Relaxed structures from a DFT study of these cases:
- the Al-S pair (Al on Cu's site and S on Cu's site) in Cu (Fm-3m); 108-site supercell
- Al on Cu's site in Cu (Fm-3m); 108-site supercell
- S on Cu's site in Cu (Fm-3m); 108-site supercell

They can include metastable forms, forms that only their symmetry keeps from distorting, and reference structures, such as a clean host or a free molecule. Many lattices were held, and may come from another functional. Learned potentials proposed many of the starting structures, and made any amorphous part.

A supercell with Al in place of Cu and S in place of Cu (1 Al, 106 Cu and 1 S atoms), relaxed in r2SCAN:
108
Lattice="0 0 10.7158 10.7158 0 0 0 10.7158 0" pbc="T T T"
Cu 0.006 0.027 0
Cu 3.575 0.009 0
Al 7.131 0.013 0
Cu 1.8 1.79 0
Cu 5.345 1.798 0
Cu 8.93 1.8 0
Cu 0.007 3.544 0
Cu 3.575 3.569 0
Cu 7.133 3.571 0
Cu 1.814 5.331 0
Cu 5.353 5.347 0
Cu 8.904 5.33 0
S 0.015 7.077 0
Cu 3.596 7.14 0
Cu 7.117 7.139 0
Cu 5.345 8.929 0
Cu 8.919 8.944 0
Cu 1.81 8.954 0
Cu 1.791 0.005 1.795
Cu 5.349 0.002 1.803
Cu 8.938 0.005 1.802
Cu 0.005 1.793 1.803
Cu 3.576 1.788 1.797
Cu 7.14 1.795 1.803
Cu 1.793 3.568 1.794
Cu 5.354 3.568 1.797
Cu 8.929 3.569 1.795
Cu 0.001 5.331 1.819
Cu 3.575 5.353 1.794
Cu 7.137 5.353 1.797
Cu 1.81 7.145 1.817
Cu 5.353 7.14 1.804
Cu 8.905 7.142 1.82
Cu 3.573 8.93 1.795
Cu 7.14 8.921 1.801
Cu 0.003 8.957 1.819
Cu 0.006 0.014 3.588
Cu 3.572 0.003 3.581
Cu 7.14 0.003 3.582
Cu 1.794 1.788 3.58
Cu 5.354 1.788 3.581
Cu 8.927 1.791 3.581
Cu 0.004 3.567 3.584
Cu 3.574 3.569 3.579
Cu 7.138 3.571 3.581
Cu 1.792 5.353 3.58
Cu 5.354 5.351 3.58
Cu 8.925 5.352 3.581
Cu 0.002 7.143 3.603
Cu 3.576 7.141 3.584
Cu 7.133 7.138 3.588
Cu 1.79 8.934 3.58
Cu 5.354 8.932 3.581
Cu 8.93 8.931 3.583
Cu 1.793 0.006 5.358
Cu 5.354 0.006 5.358
Cu 8.927 0.006 5.358
Cu 0.004 1.792 5.358
Cu 3.577 1.786 5.358
Cu 7.136 1.789 5.358
Cu 1.794 3.568 5.358
Cu 5.355 3.567 5.358
Cu 8.924 3.569 5.358
Cu 0.001 5.346 5.358
Cu 3.575 5.352 5.358
Cu 7.137 5.351 5.358
Cu 1.798 7.143 5.358
Cu 5.353 7.141 5.358
Cu 8.919 7.142 5.358
Cu 0.002 8.943 5.358
Cu 3.574 8.935 5.358
Cu 7.139 8.933 5.358
Cu 0.006 0.014 7.128
Cu 3.572 0.003 7.135
Cu 7.14 0.003 7.133
Cu 1.794 1.788 7.136
Cu 5.354 1.788 7.134
Cu 8.927 1.791 7.135
Cu 0.004 3.567 7.132
Cu 3.574 3.569 7.137
Cu 7.138 3.571 7.135
Cu 1.792 5.353 7.136
Cu 5.354 5.351 7.136
Cu 8.925 5.352 7.134
Cu 0.002 7.143 7.112
Cu 3.576 7.141 7.132
Cu 7.133 7.138 7.128
Cu 1.79 8.934 7.135
Cu 5.354 8.932 7.135
Cu 8.93 8.931 7.133
Cu 1.791 0.005 8.921
Cu 5.349 0.002 8.913
Cu 8.938 0.005 8.914
Cu 0.005 1.793 8.912
Cu 3.576 1.788 8.919
Cu 7.14 1.795 8.912
Cu 1.793 3.568 8.922
Cu 5.354 3.568 8.919
Cu 8.929 3.569 8.92
Cu 0.001 5.331 8.897
Cu 3.575 5.353 8.922
Cu 7.137 5.353 8.919
Cu 1.81 7.145 8.899
Cu 5.353 7.14 8.912
Cu 8.905 7.142 8.896
Cu 3.573 8.93 8.921
Cu 7.14 8.921 8.915
Cu 0.003 8.957 8.897
